Relaxed crystal structures

CaPrCoO4 (I4mm), relaxed in r2SCAN+U:
{"group": "I4mm", "cell": {"a": 3.737, "c": 11.979}, "sites": [["Ca", "2a", 0, 0, 0], ["Pr", "2a", 0, 0, 0.279], ["Co", "2a", 0, 0, 0.6319], ["O", "2a", 0, 0, 0.4735], ["O", "2a", 0, 0, 0.8041], ["O", "4b", 0, 0.5, 0.1405]]}

BeCo2O4 (Pnma), relaxed in r2SCAN+U:
{"group": "Pnma", "cell": {"a": 9.444, "b": 5.461, "c": 4.406}, "sites": [["Co", "4a", 0, 0, 0], ["Co", "4c", 0.2661, 0.25, 1.0007], ["Be", "4c", 0.0926, 0.25, 0.4337], ["O", "4c", 0.0927, 0.25, 0.7879], ["O", "4c", 0.4369, 0.25, 0.2318], ["O", "8d", 0.1637, 0.0174, 0.2574]]}

Co4Al2O9 (P-3c1), relaxed in r2SCAN+U:
{"group": "P-3c1", "cell": {"a": 4.763, "c": 13}, "sites": [["Al", "4c", 0, 0, 0.3499], ["Co", "4d", "1/3", "2/3", 0.0127], ["Co", "4d", "1/3", "2/3", 0.3194], ["O", "6f", 0.3018, 0, 0.25], ["O", "12g", 0.6416, 0.6718, 0.9171]]}

CoAlO3 (P21/c), relaxed in r2SCAN+U:
{"group": "P2_1/c", "cell": {"a": 6.996, "b": 4.758, "c": 5.137, "beta": 95.86}, "sites": [["Co", "4e", 0.3471, -0.0005, 0.309], ["Al", "4e", 0.1511, 0, 0.7048], ["O", "4e", 0.2452, 0.3038, 0.4997], ["O", "4e", 0.4021, 0.8507, 0.6545], ["O", "4e", 0.0958, 0.8438, 0.3484]]}
